Relaxed point defects in VCo3 (Pm-3m)

Each is one defect in a periodic cell, named by the atoms that it adds and removes. Nearby atoms may have rearranged, and its site needn't be the most stable one. Unless it was free, the lattice is the bulk crystal's, which may come from another functional.

One interstitial H atom (Co27HV9, net moment 15.7 μB), relaxed in r2SCAN with the lattice free:
37
Lattice="10.5486 -3.5167 7.0326 3.5167 -7.0326 10.5486 10.549 -10.549 10.549" pbc="T T T"
Co 5.277 -3.523 5.267
Co 5.279 -5.281 7.028
Co 8.792 -7.039 8.781
Co 7.037 -5.281 8.782
Co 10.55 -5.282 8.78
Co 8.793 -8.801 10.535
V 7.046 -7.045 10.532
V 10.543 -7.032 10.531
Co 12.312 -10.587 12.296
Co 7.041 -8.8 12.296
Co 10.522 -8.801 12.296
H 12.31 -8.799 12.298
Co 14.098 -8.797 12.3
Co 12.311 -12.315 14.056
V 10.544 -10.567 14.061
V 14.078 -10.566 14.065
V 17.575 -10.553 14.064
V 7.044 -10.547 14.052
Co 8.795 -8.801 14.058
Co 12.309 -8.801 14.086
Co 12.309 -14.043 15.816
Co 10.548 -12.314 15.816
Co 14.07 -12.316 15.816
Co 17.584 -12.317 15.814
Co 12.309 -10.562 15.815
Co 15.828 -10.559 15.815
V 14.073 -14.065 17.582
V 17.585 -14.074 17.573
Co 12.309 -12.316 17.573
Co 15.828 -12.315 17.571
V 14.064 -10.565 17.563
Co 14.069 -15.832 19.331
Co 15.829 -14.069 19.33
Co 19.343 -14.075 19.329
Co 15.829 -15.83 21.059
Co 19.342 -15.83 21.087
Co 19.343 -17.59 22.847
